Relaxed structures from a DFT study of Al at the coincidence interface of Rh(111) with Ti-terminated TiN(111)

They can include metastable forms and reference structures, such as a clean host or a free molecule. Learned potentials proposed many of the starting structures, and made any amorphous part.

A slab (AlN39Rh95Ti52, net moment 10.3 μB), relaxed in r2SCAN with the first 42 atoms held:
187
Lattice="10.7495 0 0 -5.3747 9.3093 0 0 0 33.36" pbc="T T F"
N -0.822 3.368 12.535
N 2.042 4.051 12.544
N -2.903 5.515 12.544
N -0.008 6.21 12.513
N 2.861 6.926 12.535
N -2.062 8.337 12.535
N 0.837 9.066 12.544
N 9.095 0.505 12.559
N 1.25 1.18 12.559
N 4.157 1.887 12.59
N 7.029 2.67 12.59
N 4.915 4.766 12.59
N 5.756 7.637 12.559
Ti 10.742 0.004 13.714
Ti 2.906 0.68 13.732
Ti 5.868 1.401 13.734
Ti 8.7 2.19 13.732
Ti 0.792 2.842 13.739
Ti 3.639 3.526 13.734
Ti 6.594 4.394 13.734
Ti -1.244 5.057 13.727
Ti 1.609 5.716 13.727
Ti 4.495 6.453 13.732
Ti -3.324 7.202 13.739
Ti -0.388 7.858 13.727
Ti 2.509 8.586 13.739
Rh -0.04 1.537 15.825
Rh -0.008 6.21 15.833
Rh 4.056 8.519 15.825
Rh -4.039 8.576 15.825
Rh 8.003 1.464 15.874
Rh 2.625 1.646 15.874
Rh -1.332 3.81 15.857
Rh 1.386 3.95 15.861
Rh -2.662 6.133 15.861
Rh 5.472 6.212 15.874
Rh 2.733 6.264 15.857
Rh 1.253 8.548 15.861
Rh -1.425 8.557 15.857
Rh 5.28 1.582 15.988
Rh 6.731 3.795 15.988
Rh 4.089 3.945 15.988
Ti 10.741 0.005 6.5
Ti 2.886 0.722 6.504
Ti 5.779 1.438 6.508
Ti 8.673 2.153 6.504
Ti 0.819 2.868 6.503
Ti 3.713 3.585 6.508
Ti 6.606 4.3 6.508
Ti -1.249 5.016 6.503
Ti 1.647 5.734 6.503
Ti 4.54 6.449 6.504
Ti -3.317 7.165 6.503
Ti -0.423 7.883 6.503
Ti 2.472 8.599 6.503
N 4.54 0.244 7.633
N 7.434 0.962 7.633
N -0.42 1.676 7.63
N 2.475 2.39 7.633
N 5.367 3.108 7.637
N 8.26 3.824 7.633
N 0.407 4.538 7.63
N 3.3 5.255 7.633
N 6.191 5.971 7.633
N -1.664 6.688 7.63
N 1.233 7.406 7.63
N 4.125 8.121 7.63
N -3.729 8.835 7.63
Ti 9.088 0.485 8.842
Ti 1.235 1.196 8.842
Ti -0.837 3.348 8.843
Ti 2.059 4.058 8.843
Ti -2.905 5.497 8.843
Ti -0.008 6.211 8.838
Ti 2.886 6.925 8.843
Ti 5.778 7.642 8.841
Ti -2.073 8.36 8.843
Ti 0.823 9.077 8.843
Ti 4.13 1.913 8.851
Ti 7.02 2.633 8.851
Ti 4.952 4.776 8.851
N 10.742 0.004 10.096
N 2.889 0.716 10.098
N 5.783 1.44 10.106
N 8.677 2.158 10.098
N 0.825 2.866 10.093
N 3.715 3.581 10.106
N 6.603 4.301 10.106
N -1.249 5.017 10.089
N 1.646 5.733 10.089
N 4.534 6.449 10.098
N -3.321 7.162 10.093
N -0.421 7.882 10.089
N 2.472 8.604 10.093
Ti -0.411 1.68 11.343
Ti 4.117 8.126 11.342
Ti -3.729 8.825 11.343
Ti 4.551 0.238 11.36
Ti 7.446 0.971 11.359
Ti 2.477 2.375 11.359
Ti 5.367 3.107 11.387
Ti 8.26 3.836 11.36
Ti 0.413 4.539 11.352
Ti 3.289 5.249 11.361
Ti 6.177 5.977 11.359
Ti -1.665 6.681 11.351
Ti 1.229 7.411 11.352
Rh 1.328 0.796 18.113
Rh 6.672 0.759 18.148
Rh 9.39 0.765 18.113
Rh 0.009 3.123 18.119
Rh 2.681 3.153 18.147
Rh -1.328 5.419 18.136
Rh 6.75 5.412 18.147
Rh -2.69 7.741 18.119
Rh -0.032 7.751 18.137
Rh 2.658 7.768 18.118
Rh 5.385 7.762 18.114
Rh 3.982 0.775 18.153
Rh 5.369 3.107 18.19
Rh 8.08 3.075 18.154
Rh 1.34 5.462 18.151
Rh 4.039 5.473 18.154
Rh 2.665 0 20.319
Rh 5.348 0.005 20.329
Rh 8.053 0.009 20.315
Rh 10.743 0.004 20.308
Rh 1.341 2.33 20.317
Rh 4.017 2.333 20.338
Rh 6.712 2.323 20.346
Rh 9.409 2.318 20.318
Rh 8.063 4.644 20.329
Rh 0.002 4.655 20.329
Rh 2.69 4.674 20.338
Rh 5.378 4.664 20.338
Rh -1.361 6.98 20.321
Rh 1.333 6.998 20.329
Rh 4.029 7.003 20.319
Rh 6.711 6.983 20.317
Rh -0.004 1.555 22.526
Rh 2.68 1.554 22.529
Rh 5.369 1.555 22.536
Rh 8.061 1.554 22.532
Rh -1.334 3.887 22.503
Rh 1.339 3.883 22.527
Rh 4.015 3.892 22.512
Rh 6.716 3.882 22.536
Rh -2.692 6.208 22.524
Rh -0.006 6.212 22.523
Rh 2.683 6.216 22.528
Rh 5.37 6.214 22.53
Rh -4.039 8.537 22.526
Rh -1.35 8.537 22.525
Rh 1.338 8.527 22.502
Rh 4.025 8.541 22.526
Rh 1.336 0.782 24.71
Rh 4.027 0.782 24.708
Rh 6.713 0.791 24.717
Rh 9.396 0.783 24.712
Rh -0.012 3.11 24.701
Rh 2.687 3.111 24.702
Rh 5.378 3.102 24.719
Rh 8.048 3.101 24.716
Rh -1.35 5.425 24.698
Rh 1.337 5.436 24.717
Rh 4.024 5.429 24.702
Rh 6.712 5.431 24.707
Rh -2.692 7.758 24.705
Rh -0.002 7.766 24.698
Rh 2.673 7.769 24.701
Rh 5.364 7.763 24.709
Rh 2.689 0.006 26.862
Rh 5.361 0.003 26.865
Rh 8.069 0.005 26.869
Rh 10.743 0.006 26.865
Rh -1.339 2.325 26.867
Rh 1.343 2.332 26.866
Rh 4.024 2.321 26.868
Al 6.717 2.333 26.882
Rh -2.694 4.669 26.867
Rh -0.014 4.652 26.858
Rh 2.698 4.653 26.86
Rh 5.377 4.669 26.867
Rh -1.347 6.986 26.862
Rh 1.34 7.002 26.858
Rh 4.026 6.986 26.866
Rh 6.713 6.98 26.862

A slab (AlN39Rh95Ti52, net moment 8.5 μB), relaxed in r2SCAN with the first 42 atoms held:
187
Lattice="10.7495 0 0 -5.3747 9.3093 0 0 0 33.36" pbc="T T F"
N -0.822 3.368 12.535
N 2.042 4.051 12.544
N -2.903 5.515 12.544
N -0.008 6.21 12.513
N 2.861 6.926 12.535
N -2.062 8.337 12.535
N 0.837 9.066 12.544
N 9.095 0.505 12.559
N 1.25 1.18 12.559
N 4.157 1.887 12.59
N 7.029 2.67 12.59
N 4.915 4.766 12.59
N 5.756 7.637 12.559
Ti 10.742 0.004 13.714
Ti 2.906 0.68 13.732
Ti 5.868 1.401 13.734
Ti 8.7 2.19 13.732
Ti 0.792 2.842 13.739
Ti 3.639 3.526 13.734
Ti 6.594 4.394 13.734
Ti -1.244 5.057 13.727
Ti 1.609 5.716 13.727
Ti 4.495 6.453 13.732
Ti -3.324 7.202 13.739
Ti -0.388 7.858 13.727
Ti 2.509 8.586 13.739
Rh -0.04 1.537 15.825
Rh -0.008 6.21 15.833
Rh 4.056 8.519 15.825
Rh -4.039 8.576 15.825
Rh 8.003 1.464 15.874
Rh 2.625 1.646 15.874
Rh -1.332 3.81 15.857
Rh 1.386 3.95 15.861
Rh -2.662 6.133 15.861
Rh 5.472 6.212 15.874
Rh 2.733 6.264 15.857
Rh 1.253 8.548 15.861
Rh -1.425 8.557 15.857
Rh 5.28 1.582 15.988
Rh 6.731 3.795 15.988
Rh 4.089 3.945 15.988
Ti 10.741 0.005 6.5
Ti 2.886 0.721 6.504
Ti 5.779 1.438 6.508
Ti 8.673 2.153 6.504
Ti 0.819 2.868 6.503
Ti 3.713 3.585 6.508
Ti 6.606 4.3 6.508
Ti -1.249 5.016 6.503
Ti 1.646 5.734 6.503
Ti 4.54 6.449 6.504
Ti -3.317 7.165 6.503
Ti -0.423 7.883 6.503
Ti 2.472 8.599 6.503
N 4.54 0.244 7.633
N 7.434 0.962 7.633
N -0.42 1.676 7.63
N 2.475 2.39 7.633
N 5.367 3.107 7.636
N 8.26 3.824 7.633
N 0.407 4.538 7.63
N 3.3 5.255 7.633
N 6.191 5.971 7.633
N -1.664 6.688 7.629
N 1.233 7.406 7.63
N 4.125 8.121 7.63
N -3.729 8.835 7.63
Ti 9.088 0.484 8.842
Ti 1.235 1.196 8.842
Ti -0.837 3.348 8.843
Ti 2.059 4.058 8.843
Ti -2.905 5.497 8.843
Ti -0.008 6.211 8.838
Ti 2.886 6.925 8.843
Ti 5.778 7.642 8.842
Ti -2.073 8.36 8.843
Ti 0.823 9.077 8.843
Ti 4.13 1.914 8.851
Ti 7.02 2.633 8.851
Ti 4.951 4.776 8.851
N 10.741 0.004 10.096
N 2.889 0.716 10.098
N 5.782 1.44 10.106
N 8.677 2.158 10.098
N 0.825 2.866 10.093
N 3.715 3.581 10.106
N 6.603 4.301 10.106
N -1.249 5.017 10.088
N 1.646 5.733 10.089
N 4.534 6.449 10.098
N -3.321 7.162 10.093
N -0.421 7.882 10.089
N 2.472 8.604 10.093
Ti -0.411 1.68 11.343
Ti 4.117 8.126 11.343
Ti -3.729 8.825 11.343
Ti 4.551 0.238 11.36
Ti 7.446 0.971 11.36
Ti 2.477 2.375 11.359
Ti 5.367 3.107 11.387
Ti 8.26 3.836 11.36
Ti 0.413 4.54 11.351
Ti 3.289 5.249 11.361
Ti 6.177 5.977 11.36
Ti -1.665 6.681 11.351
Ti 1.229 7.411 11.352
Rh 1.327 0.798 18.11
Rh 9.391 0.766 18.112
Rh 0.009 3.123 18.118
Rh 2.679 3.155 18.147
Rh -1.328 5.419 18.137
Rh 6.752 5.412 18.145
Rh 1.34 5.462 18.136
Rh -2.689 7.74 18.116
Rh -0.032 7.749 18.137
Rh 2.66 7.768 18.116
Rh 5.386 7.762 18.12
Rh 3.979 0.771 18.157
Rh 6.677 0.757 18.152
Rh 5.369 3.115 18.193
Rh 8.083 3.077 18.154
Rh 4.039 5.475 18.152
Rh 2.669 0.003 20.311
Rh 5.349 0.004 20.33
Rh 8.047 0.009 20.309
Rh 10.742 0.002 20.313
Rh -1.339 2.32 20.32
Rh 1.34 2.332 20.318
Rh 4.016 2.335 20.338
Rh 6.712 2.322 20.339
Rh 8.065 4.645 20.332
Rh 0.004 4.656 20.322
Rh 2.69 4.677 20.331
Rh 5.376 4.659 20.333
Rh -1.359 6.979 20.323
Rh 1.335 6.997 20.323
Rh 4.031 7.004 20.324
Rh 6.708 6.985 20.321
Rh -0.003 1.545 22.526
Rh 2.679 1.551 22.527
Rh 5.369 1.554 22.532
Rh 8.063 1.552 22.526
Rh -1.345 3.88 22.525
Rh 1.341 3.883 22.524
Rh 4.027 3.887 22.53
Rh 6.716 3.884 22.531
Rh -2.699 6.214 22.524
Rh -0.004 6.213 22.521
Rh 2.69 6.22 22.525
Rh 5.37 6.221 22.539
Rh -4.042 8.535 22.535
Rh -1.353 8.536 22.523
Rh 1.34 8.538 22.521
Rh 4.031 8.539 22.536
Rh 1.334 0.773 24.71
Rh 4.023 0.779 24.699
Rh 6.713 0.78 24.697
Rh 9.403 0.775 24.71
Rh -0.005 3.105 24.706
Rh 2.679 3.108 24.701
Rh 5.368 3.107 24.7
Rh 8.059 3.108 24.701
Rh -1.352 5.435 24.704
Rh 1.339 5.438 24.704
Rh 4.028 5.441 24.706
Rh 6.708 5.441 24.708
Rh -2.703 7.762 24.707
Rh -0.008 7.76 24.699
Rh 2.686 7.765 24.706
Al 5.367 7.763 24.732
Rh 5.372 0.002 26.849
Rh 4.04 6.994 26.835
Rh 6.702 6.992 26.838
Rh 5.371 9.299 26.837
Rh 2.683 0.002 26.856
Rh 8.061 0.005 26.857
Rh 1.344 2.33 26.857
Rh 4.027 2.331 26.85
Rh 6.717 2.332 26.85
Rh 9.401 2.332 26.857
Rh -0.001 4.66 26.853
Rh 2.687 4.658 26.854
Rh 5.37 4.661 26.856
Rh 8.057 4.657 26.855
Rh -1.346 6.988 26.853
Rh 1.341 6.99 26.853

A slab (AlN39Rh96Ti52, net moment 9.5 μB), relaxed in r2SCAN with the first 42 atoms held:
188
Lattice="10.7495 0 0 -5.3747 9.3093 0 0 0 33.36" pbc="T T F"
N -0.822 3.368 12.535
N 2.042 4.051 12.544
N -2.903 5.515 12.544
N -0.008 6.21 12.513
N 2.861 6.926 12.535
N -2.062 8.337 12.535
N 0.837 9.066 12.544
N 9.095 0.505 12.559
N 1.25 1.18 12.559
N 4.157 1.887 12.59
N 7.029 2.67 12.59
N 4.915 4.766 12.59
N 5.756 7.637 12.559
Ti 10.742 0.004 13.714
Ti 2.906 0.68 13.732
Ti 5.868 1.401 13.734
Ti 8.7 2.19 13.732
Ti 0.792 2.842 13.739
Ti 3.639 3.526 13.734
Ti 6.594 4.394 13.734
Ti -1.244 5.057 13.727
Ti 1.609 5.716 13.727
Ti 4.495 6.453 13.732
Ti -3.324 7.202 13.739
Ti -0.388 7.858 13.727
Ti 2.509 8.586 13.739
Rh -0.04 1.537 15.825
Rh -0.008 6.21 15.833
Rh 4.056 8.519 15.825
Rh -4.039 8.576 15.825
Rh 8.003 1.464 15.874
Rh 2.625 1.646 15.874
Rh -1.332 3.81 15.857
Rh 1.386 3.95 15.861
Rh -2.662 6.133 15.861
Rh 5.472 6.212 15.874
Rh 2.733 6.264 15.857
Rh 1.253 8.548 15.861
Rh -1.425 8.557 15.857
Rh 5.28 1.582 15.988
Rh 6.731 3.795 15.988
Rh 4.089 3.945 15.988
Al -0.01 6.212 4.45
Ti 10.742 0.004 6.486
Ti 2.885 0.72 6.498
Ti 5.776 1.432 6.505
Ti 8.674 2.153 6.498
Ti 0.811 2.896 6.488
Ti 3.711 3.591 6.505
Ti 6.613 4.3 6.505
Ti -1.241 5.021 6.517
Ti 1.638 5.738 6.517
Ti 4.54 6.45 6.497
Ti -3.288 7.158 6.488
Ti -0.422 7.873 6.518
Ti 2.452 8.577 6.488
N 4.536 0.253 7.635
N 7.437 0.958 7.622
N -0.416 1.676 7.617
N 2.47 2.389 7.622
N 5.367 3.108 7.631
N 8.254 3.815 7.635
N 0.407 4.538 7.648
N 3.311 5.254 7.635
N 6.194 5.975 7.622
N -1.664 6.687 7.649
N 1.233 7.406 7.649
N 4.123 8.124 7.617
N -3.731 8.832 7.618
Ti 9.088 0.482 8.832
Ti 1.233 1.199 8.832
Ti 4.128 1.913 8.848
Ti 7.021 2.632 8.848
Ti -0.842 3.342 8.846
Ti 2.065 4.058 8.847
Ti 4.952 4.778 8.848
Ti -2.909 5.492 8.847
Ti 2.894 6.923 8.845
Ti 5.781 7.643 8.832
Ti -2.075 8.367 8.846
Ti 0.82 9.083 8.848
Ti -0.008 6.21 8.857
N 10.742 0.004 10.089
N 2.887 0.718 10.096
N 5.781 1.441 10.106
N 8.676 2.155 10.096
N 0.824 2.866 10.09
N 3.717 3.582 10.106
N 6.603 4.3 10.106
N -1.252 5.013 10.093
N 1.651 5.732 10.093
N 4.537 6.45 10.096
N -3.321 7.162 10.089
N -0.423 7.886 10.093
N 2.473 8.604 10.09
Ti -0.411 1.68 11.34
Ti 4.117 8.127 11.341
Ti -3.73 8.825 11.341
Ti 4.551 0.237 11.361
Ti 7.448 0.97 11.358
Ti 2.476 2.374 11.358
Ti 5.367 3.107 11.384
Ti 8.261 3.836 11.361
Ti 0.412 4.538 11.352
Ti 3.289 5.249 11.361
Ti 6.177 5.978 11.358
Ti -1.666 6.683 11.352
Ti 1.23 7.411 11.352
Rh 1.329 0.796 18.114
Rh 6.672 0.759 18.148
Rh 9.39 0.765 18.114
Rh 0.009 3.123 18.119
Rh 2.682 3.154 18.148
Rh -1.328 5.418 18.137
Rh 6.751 5.411 18.149
Rh 1.34 5.463 18.137
Rh -2.689 7.741 18.119
Rh -0.032 7.752 18.137
Rh 2.659 7.769 18.119
Rh 5.386 7.762 18.114
Rh 3.984 0.775 18.155
Rh 5.368 3.108 18.191
Rh 8.081 3.075 18.154
Rh 4.04 5.474 18.155
Rh 2.666 0 20.321
Rh 5.35 0.003 20.332
Rh 8.053 0.007 20.318
Rh 10.743 0.005 20.309
Rh -1.338 2.321 20.32
Rh 1.341 2.333 20.318
Rh 4.016 2.336 20.34
Rh 6.713 2.323 20.34
Rh 8.067 4.644 20.332
Rh 0.004 4.656 20.323
Rh 2.689 4.676 20.331
Rh 5.376 4.664 20.34
Rh -1.357 6.979 20.323
Rh 1.335 6.997 20.323
Rh 4.029 7.002 20.32
Rh 6.712 6.983 20.319
Rh -0.002 1.554 22.526
Rh 2.679 1.553 22.529
Rh 5.369 1.554 22.532
Rh 8.063 1.553 22.529
Rh -1.343 3.881 22.524
Rh 1.34 3.884 22.523
Rh 4.026 3.886 22.532
Rh 6.717 3.883 22.532
Rh -2.691 6.21 22.524
Rh -0.004 6.211 22.52
Rh 2.683 6.216 22.524
Rh 5.371 6.216 22.529
Rh -4.038 8.537 22.526
Rh -1.352 8.536 22.524
Rh 1.339 8.538 22.523
Rh 4.028 8.541 22.526
Rh 1.337 0.779 24.71
Rh 4.023 0.779 24.706
Rh 6.712 0.78 24.705
Rh 9.401 0.78 24.71
Rh -0.004 3.107 24.706
Rh 2.681 3.108 24.706
Rh 5.369 3.108 24.707
Rh 8.058 3.107 24.706
Rh -1.349 5.434 24.703
Rh 1.338 5.437 24.703
Rh 4.025 5.437 24.706
Rh 6.713 5.436 24.706
Rh -2.695 7.761 24.706
Rh -0.008 7.762 24.703
Rh 2.68 7.765 24.706
Rh 5.368 7.764 24.71
Rh -0.002 0.005 26.864
Rh 2.686 0.003 26.862
Rh 5.372 0.004 26.859
Rh 8.059 0.006 26.862
Rh -1.344 2.333 26.862
Rh 1.344 2.332 26.862
Rh 4.03 2.331 26.861
Rh 6.717 2.332 26.861
Rh -2.689 4.659 26.859
Rh -0.001 4.66 26.858
Rh 2.685 4.66 26.859
Rh 5.372 4.659 26.861
Rh -1.346 6.985 26.858
Rh 1.341 6.987 26.858
Rh 4.028 6.987 26.862
Rh 6.715 6.985 26.862

A slab (AlN39Rh96Ti52, net moment 9.6 μB), relaxed in r2SCAN with the first 42 atoms held:
188
Lattice="10.7495 0 0 -5.3747 9.3093 0 0 0 33.36" pbc="T T F"
N -0.822 3.368 12.535
N 2.042 4.051 12.544
N -2.903 5.515 12.544
N -0.008 6.21 12.513
N 2.861 6.926 12.535
N -2.062 8.337 12.535
N 0.837 9.066 12.544
N 9.095 0.505 12.559
N 1.25 1.18 12.559
N 4.157 1.887 12.59
N 7.029 2.67 12.59
N 4.915 4.766 12.59
N 5.756 7.637 12.559
Ti 10.742 0.004 13.714
Ti 2.906 0.68 13.732
Ti 5.868 1.401 13.734
Ti 8.7 2.19 13.732
Ti 0.792 2.842 13.739
Ti 3.639 3.526 13.734
Ti 6.594 4.394 13.734
Ti -1.244 5.057 13.727
Ti 1.609 5.716 13.727
Ti 4.495 6.453 13.732
Ti -3.324 7.202 13.739
Ti -0.388 7.858 13.727
Ti 2.509 8.586 13.739
Rh -0.04 1.537 15.825
Rh -0.008 6.21 15.833
Rh 4.056 8.519 15.825
Rh -4.039 8.576 15.825
Rh 8.003 1.464 15.874
Rh 2.625 1.646 15.874
Rh -1.332 3.81 15.857
Rh 1.386 3.95 15.861
Rh -2.662 6.133 15.861
Rh 5.472 6.212 15.874
Rh 2.733 6.264 15.857
Rh 1.253 8.548 15.861
Rh -1.425 8.557 15.857
Rh 5.28 1.582 15.988
Rh 6.731 3.795 15.988
Rh 4.089 3.945 15.988
Al 5.368 3.106 4.429
Ti 10.741 0.005 6.486
Ti 2.9 0.736 6.49
Ti 5.775 1.459 6.539
Ti 8.654 2.157 6.49
Ti 0.823 2.873 6.493
Ti 3.735 3.577 6.539
Ti 6.589 4.286 6.538
Ti -1.255 5.021 6.496
Ti 1.646 5.726 6.496
Ti 4.546 6.43 6.49
Ti -3.315 7.16 6.493
Ti -0.415 7.886 6.496
Ti 2.467 8.6 6.493
N 4.536 0.238 7.632
N 7.441 0.959 7.632
N -0.422 1.678 7.613
N 2.469 2.385 7.632
N 8.267 3.823 7.632
N 0.402 4.539 7.623
N 3.298 5.261 7.632
N 6.19 5.978 7.632
N -1.661 6.691 7.623
N 1.235 7.402 7.623
N 4.125 8.118 7.613
N -3.726 8.836 7.613
N 5.367 3.107 7.7
Ti 9.09 0.485 8.833
Ti 1.235 1.195 8.833
Ti -0.835 3.345 8.835
Ti 2.056 4.058 8.842
Ti -2.903 5.5 8.842
Ti -0.008 6.211 8.833
Ti 2.888 6.927 8.836
Ti 5.776 7.643 8.833
Ti -2.075 8.361 8.836
Ti 0.825 9.074 8.842
Ti 4.126 1.908 8.866
Ti 7.026 2.633 8.866
Ti 4.949 4.782 8.866
N 10.742 0.004 10.092
N 2.885 0.712 10.099
N 5.783 1.438 10.112
N 8.682 2.156 10.099
N 0.824 2.864 10.09
N 3.713 3.582 10.112
N 6.604 4.303 10.112
N -1.247 5.016 10.086
N 1.647 5.735 10.086
N 4.533 6.454 10.099
N -3.322 7.164 10.091
N -0.423 7.881 10.086
N 2.474 8.605 10.091
Ti -0.411 1.68 11.339
Ti 0.413 4.539 11.349
Ti -1.665 6.682 11.349
Ti 1.229 7.41 11.349
Ti 4.117 8.127 11.339
Ti -3.73 8.825 11.339
Ti 4.551 0.236 11.361
Ti 7.447 0.969 11.359
Ti 2.475 2.376 11.359
Ti 5.367 3.107 11.391
Ti 8.262 3.837 11.361
Ti 3.288 5.25 11.361
Ti 6.179 5.978 11.359
Rh 1.329 0.796 18.114
Rh 6.672 0.759 18.148
Rh 9.39 0.765 18.114
Rh 0.009 3.123 18.119
Rh 2.682 3.154 18.148
Rh -1.328 5.419 18.137
Rh 6.751 5.411 18.149
Rh 1.34 5.463 18.137
Rh -2.689 7.741 18.119
Rh -0.032 7.752 18.137
Rh 2.659 7.769 18.119
Rh 5.386 7.762 18.114
Rh 3.984 0.775 18.155
Rh 5.368 3.108 18.191
Rh 8.081 3.075 18.154
Rh 4.04 5.473 18.155
Rh 2.666 0 20.321
Rh 5.35 0.003 20.332
Rh 8.053 0.007 20.318
Rh 10.743 0.005 20.309
Rh -1.338 2.321 20.32
Rh 1.341 2.333 20.318
Rh 4.016 2.336 20.34
Rh 6.713 2.323 20.34
Rh 8.067 4.644 20.332
Rh 0.004 4.656 20.323
Rh 2.689 4.676 20.331
Rh 5.376 4.664 20.341
Rh -1.357 6.979 20.323
Rh 1.335 6.997 20.323
Rh 4.029 7.002 20.32
Rh 6.712 6.983 20.319
Rh -0.002 1.554 22.526
Rh 2.679 1.553 22.529
Rh 5.369 1.554 22.532
Rh 8.063 1.553 22.529
Rh -1.343 3.881 22.524
Rh 1.34 3.884 22.523
Rh 4.026 3.886 22.532
Rh 6.717 3.883 22.532
Rh -2.691 6.21 22.524
Rh -0.004 6.211 22.52
Rh 2.683 6.216 22.524
Rh 5.371 6.216 22.529
Rh -4.038 8.537 22.526
Rh -1.352 8.536 22.525
Rh 1.339 8.538 22.523
Rh 4.028 8.541 22.526
Rh 1.337 0.779 24.71
Rh 4.023 0.779 24.706
Rh 6.712 0.78 24.705
Rh 9.401 0.78 24.71
Rh -0.004 3.107 24.706
Rh 2.681 3.108 24.706
Rh 5.369 3.108 24.707
Rh 8.058 3.107 24.706
Rh -1.349 5.434 24.703
Rh 1.338 5.437 24.703
Rh 4.025 5.437 24.706
Rh 6.713 5.436 24.706
Rh -2.695 7.761 24.706
Rh -0.008 7.762 24.703
Rh 2.68 7.765 24.706
Rh 5.368 7.764 24.71
Rh -0.002 0.005 26.864
Rh 2.686 0.003 26.862
Rh 5.372 0.004 26.859
Rh 8.059 0.006 26.862
Rh -1.344 2.333 26.862
Rh 1.344 2.332 26.862
Rh 4.03 2.331 26.861
Rh 6.717 2.332 26.861
Rh -2.689 4.659 26.859
Rh -0.001 4.66 26.858
Rh 2.686 4.66 26.859
Rh 5.372 4.659 26.861
Rh -1.346 6.985 26.858
Rh 1.341 6.987 26.858
Rh 4.028 6.987 26.862
Rh 6.715 6.985 26.862
